Relaxed structures from a DFT study of RuAl (Pm-3m); in biaxial tension in (100)

They can include metastable forms, forms that only their symmetry keeps from distorting, and reference structures, such as a clean host or a free molecule. Many lattices were held, and may come from another functional.

The crystal (RuAl), relaxed in r2SCAN with its biaxial tensile strain held at 0.8% and its other strains free:
{"group": "P4/mmm", "cell": {"a": 3.005, "c": 2.959}, "sites": [["Al", "1d", 0.5, 0.5, 0.5], ["Ru", "1a", 0, 0, 0]]}

The crystal (RuAl), relaxed in r2SCAN with its biaxial tensile strain held at 2% and its other strains free:
{"group": "P4/mmm", "cell": {"a": 3.041, "c": 2.929}, "sites": [["Al", "1d", 0.5, 0.5, 0.5], ["Ru", "1a", 0, 0, 0]]}

The crystal (RuAl), relaxed in r2SCAN with its biaxial tensile strain held at 4% and its other strains free:
{"group": "P4/mmm", "cell": {"a": 3.1, "c": 2.885}, "sites": [["Al", "1d", 0.5, 0.5, 0.5], ["Ru", "1a", 0, 0, 0]]}

The crystal (RuAl), relaxed in r2SCAN with its biaxial tensile strain held at 6% and its other strains free:
{"group": "P4/mmm", "cell": {"a": 3.16, "c": 2.849}, "sites": [["Al", "1d", 0.5, 0.5, 0.5], ["Ru", "1a", 0, 0, 0]]}

The crystal (RuAl), relaxed in r2SCAN with its biaxial tensile strain held at 8% and its other strains free:
{"group": "P4/mmm", "cell": {"a": 3.219, "c": 2.817}, "sites": [["Al", "1d", 0.5, 0.5, 0.5], ["Ru", "1a", 0, 0, 0]]}

The crystal (RuAl), relaxed in r2SCAN with its biaxial tensile strain held at 10% and its other strains free:
{"group": "P4/mmm", "cell": {"a": 3.279, "c": 2.788}, "sites": [["Al", "1d", 0.5, 0.5, 0.5], ["Ru", "1a", 0, 0, 0]]}

The crystal (RuAl), relaxed in r2SCAN with its biaxial tensile strain held at 12% and its other strains free:
{"group": "P4/mmm", "cell": {"a": 3.339, "c": 2.759}, "sites": [["Al", "1d", 0.5, 0.5, 0.5], ["Ru", "1a", 0, 0, 0]]}

The crystal (RuAl), relaxed in r2SCAN with its biaxial tensile strain held at 14% and its other strains free:
{"group": "P4/mmm", "cell": {"a": 3.398, "c": 2.729}, "sites": [["Al", "1d", 0.5, 0.5, 0.5], ["Ru", "1a", 0, 0, 0]]}

The crystal (RuAl), relaxed in r2SCAN with its biaxial tensile strain held at 18% and its other strains free:
{"group": "P4/mmm", "cell": {"a": 3.518, "c": 2.65}, "sites": [["Al", "1d", 0.5, 0.5, 0.5], ["Ru", "1a", 0, 0, 0]]}

The crystal (RuAl), relaxed in r2SCAN with its biaxial tensile strain held at 16% and its other strains free:
{"group": "P4/mmm", "cell": {"a": 3.458, "c": 2.697}, "sites": [["Al", "1d", 0.5, 0.5, 0.5], ["Ru", "1a", 0, 0, 0]]}

The crystal (RuAl), relaxed in PBEsol with its biaxial tensile strain held at 0.8% and its other strains free:
{"group": "P4/mmm", "cell": {"a": 3.001, "c": 2.954}, "sites": [["Al", "1d", 0.5, 0.5, 0.5], ["Ru", "1a", 0, 0, 0]]}

The crystal (RuAl), relaxed in PBEsol with its biaxial tensile strain held at 2% and its other strains free:
{"group": "P4/mmm", "cell": {"a": 3.036, "c": 2.923}, "sites": [["Al", "1d", 0.5, 0.5, 0.5], ["Ru", "1a", 0, 0, 0]]}

The crystal (RuAl), relaxed in PBEsol with its biaxial tensile strain held at 4% and its other strains free:
{"group": "P4/mmm", "cell": {"a": 3.096, "c": 2.877}, "sites": [["Al", "1d", 0.5, 0.5, 0.5], ["Ru", "1a", 0, 0, 0]]}

The crystal (RuAl), relaxed in PBEsol with its biaxial tensile strain held at 6% and its other strains free:
{"group": "P4/mmm", "cell": {"a": 3.156, "c": 2.839}, "sites": [["Al", "1d", 0.5, 0.5, 0.5], ["Ru", "1a", 0, 0, 0]]}

The crystal (RuAl), relaxed in PBEsol with its biaxial tensile strain held at 8% and its other strains free:
{"group": "P4/mmm", "cell": {"a": 3.215, "c": 2.805}, "sites": [["Al", "1d", 0.5, 0.5, 0.5], ["Ru", "1a", 0, 0, 0]]}

The crystal (RuAl), relaxed in PBEsol with its biaxial tensile strain held at 10% and its other strains free:
{"group": "P4/mmm", "cell": {"a": 3.275, "c": 2.775}, "sites": [["Al", "1d", 0.5, 0.5, 0.5], ["Ru", "1a", 0, 0, 0]]}

The crystal (RuAl), relaxed in PBEsol with its biaxial tensile strain held at 12% and its other strains free:
{"group": "P4/mmm", "cell": {"a": 3.334, "c": 2.744}, "sites": [["Al", "1d", 0.5, 0.5, 0.5], ["Ru", "1a", 0, 0, 0]]}

The crystal (RuAl), relaxed in PBEsol with its biaxial tensile strain held at 14% and its other strains free:
{"group": "P4/mmm", "cell": {"a": 3.394, "c": 2.712}, "sites": [["Al", "1d", 0.5, 0.5, 0.5], ["Ru", "1a", 0, 0, 0]]}

The crystal (RuAl), relaxed in PBEsol with its biaxial tensile strain held at 18% and its other strains free:
{"group": "P4/mmm", "cell": {"a": 3.513, "c": 2.631}, "sites": [["Al", "1d", 0.5, 0.5, 0.5], ["Ru", "1a", 0, 0, 0]]}

The crystal (RuAl), relaxed in PBEsol with its biaxial tensile strain held at 16% and its other strains free:
{"group": "P4/mmm", "cell": {"a": 3.453, "c": 2.678}, "sites": [["Al", "1d", 0.5, 0.5, 0.5], ["Ru", "1a", 0, 0, 0]]}

The crystal (RuAl), relaxed in RPBE with its biaxial tensile strain held at 0.8% and its other strains free:
{"group": "P4/mmm", "cell": {"a": 3.045, "c": 2.998}, "sites": [["Al", "1d", 0.5, 0.5, 0.5], ["Ru", "1a", 0, 0, 0]]}

The crystal (RuAl), relaxed in RPBE with its biaxial tensile strain held at 2% and its other strains free:
{"group": "P4/mmm", "cell": {"a": 3.081, "c": 2.967}, "sites": [["Al", "1d", 0.5, 0.5, 0.5], ["Ru", "1a", 0, 0, 0]]}

The crystal (RuAl), relaxed in RPBE with its biaxial tensile strain held at 4% and its other strains free:
{"group": "P4/mmm", "cell": {"a": 3.141, "c": 2.92}, "sites": [["Al", "1d", 0.5, 0.5, 0.5], ["Ru", "1a", 0, 0, 0]]}

The crystal (RuAl), relaxed in RPBE with its biaxial tensile strain held at 6% and its other strains free:
{"group": "P4/mmm", "cell": {"a": 3.202, "c": 2.883}, "sites": [["Al", "1d", 0.5, 0.5, 0.5], ["Ru", "1a", 0, 0, 0]]}

The crystal (RuAl), relaxed in RPBE with its biaxial tensile strain held at 8% and its other strains free:
{"group": "P4/mmm", "cell": {"a": 3.262, "c": 2.85}, "sites": [["Al", "1d", 0.5, 0.5, 0.5], ["Ru", "1a", 0, 0, 0]]}

The crystal (RuAl), relaxed in RPBE with its biaxial tensile strain held at 10% and its other strains free:
{"group": "P4/mmm", "cell": {"a": 3.322, "c": 2.82}, "sites": [["Al", "1d", 0.5, 0.5, 0.5], ["Ru", "1a", 0, 0, 0]]}

The crystal (RuAl), relaxed in RPBE with its biaxial tensile strain held at 12% and its other strains free:
{"group": "P4/mmm", "cell": {"a": 3.383, "c": 2.789}, "sites": [["Al", "1d", 0.5, 0.5, 0.5], ["Ru", "1a", 0, 0, 0]]}

The crystal (RuAl), relaxed in RPBE with its biaxial tensile strain held at 14% and its other strains free:
{"group": "P4/mmm", "cell": {"a": 3.443, "c": 2.758}, "sites": [["Al", "1d", 0.5, 0.5, 0.5], ["Ru", "1a", 0, 0, 0]]}

The crystal (RuAl), relaxed in RPBE with its biaxial tensile strain held at 18% and its other strains free:
{"group": "P4/mmm", "cell": {"a": 3.564, "c": 2.676}, "sites": [["Al", "1d", 0.5, 0.5, 0.5], ["Ru", "1a", 0, 0, 0]]}

The crystal (RuAl), relaxed in RPBE with its biaxial tensile strain held at 16% and its other strains free:
{"group": "P4/mmm", "cell": {"a": 3.504, "c": 2.724}, "sites": [["Al", "1d", 0.5, 0.5, 0.5], ["Ru", "1a", 0, 0, 0]]}
